Relaxed structures: CdSe/Cd0.3125Mg0.6875Se on InP(001)

Each layer is strained to the substrate's lattice, and an alloy is one quasirandom cell.

A superlattice of the two layers (Cd33Mg15Se48), relaxed in r2SCAN:
96
Lattice="8.3226 0 0 0 8.3226 0 0 0 37.7416" pbc="T T T"
Cd 0.006 4.173 0.826
Cd 4.154 4.174 0.831
Cd 0.006 8.311 0.812
Cd 4.155 8.31 0.825
Se 2.078 4.168 2.448
Se 6.243 4.164 2.429
Se 2.076 8.316 2.439
Se 6.246 8.32 2.423
Cd 2.08 2.079 4.044
Cd 6.243 2.079 4.037
Cd 6.243 6.244 4.044
Cd 2.079 6.244 4.057
Se 4.164 2.08 5.652
Se 8.32 2.08 5.654
Se 4.165 6.242 5.659
Se 8.318 6.242 5.661
Cd 4.163 0.002 7.267
Cd 8.321 0.002 7.268
Cd 4.163 4.159 7.267
Cd 8.321 4.159 7.268
Se 2.081 0 8.878
Se 6.242 0 8.88
Se 2.08 4.161 8.879
Se 6.242 4.161 8.881
Cd 2.079 2.079 10.49
Cd 6.244 2.079 10.491
Cd 2.079 6.243 10.49
Cd 6.244 6.243 10.491
Se 0 2.076 12.106
Se 4.162 2.078 12.1
Se 0 6.245 12.107
Se 4.162 6.244 12.101
Cd 4.164 0 13.714
Cd 8.321 0 13.726
Cd 4.163 4.16 13.706
Cd 8.321 4.159 13.712
Se 2.088 0.004 15.332
Se 6.235 0.002 15.34
Se 2.083 4.155 15.317
Se 6.239 4.157 15.324
Cd 2.095 2.085 16.942
Cd 6.227 2.086 16.949
Cd 2.095 6.235 16.926
Cd 6.229 6.235 16.939
Se 0.004 2.085 18.541
Se 0.008 6.24 18.525
Se 4.158 2.134 18.587
Se 4.154 6.179 18.57
Cd 0.019 4.168 20.149
Mg 4.147 4.163 20.133
Cd 0.016 8.319 20.134
Cd 4.147 8.311 20.115
Se 2.143 4.162 21.725
Se 6.185 4.217 21.668
Se 6.239 8.272 21.719
Se 2.085 0.002 21.771
Mg 2.083 2.093 23.227
Cd 6.234 2.097 23.237
Mg 2.086 6.232 23.23
Mg 6.239 6.229 23.233
Se 4.168 6.241 24.727
Se 8.319 6.238 24.719
Se 0.055 2.086 24.783
Se 4.1 2.084 24.795
Mg 4.169 4.182 26.24
Mg 8.315 4.18 26.241
Mg 4.17 8.305 26.238
Mg 8.315 8.306 26.238
Se 2.082 4.231 27.702
Se 6.241 4.164 27.741
Se 2.085 8.261 27.71
Se 6.239 8.318 27.748
Cd 2.096 2.088 29.245
Mg 6.228 2.083 29.233
Mg 6.231 6.237 29.247
Mg 2.091 6.242 29.262
Se 0.001 6.241 30.708
Se 4.221 2.135 30.811
Se 8.266 2.084 30.763
Se 4.16 6.179 30.752
Mg 4.154 4.177 32.341
Cd 0.007 8.307 32.345
Cd 4.157 8.299 32.325
Cd 0.009 4.181 32.359
Se 2.141 4.167 33.917
Se 6.182 4.23 33.884
Se 6.239 8.257 33.937
Se 2.086 8.319 33.963
Mg 2.083 2.093 35.414
Cd 6.231 2.097 35.435
Mg 2.086 6.231 35.434
Mg 6.238 6.226 35.467
Se 0.008 6.234 36.919
Se 4.154 6.239 36.932
Se 0.056 2.088 36.958
Se 4.096 2.084 36.975
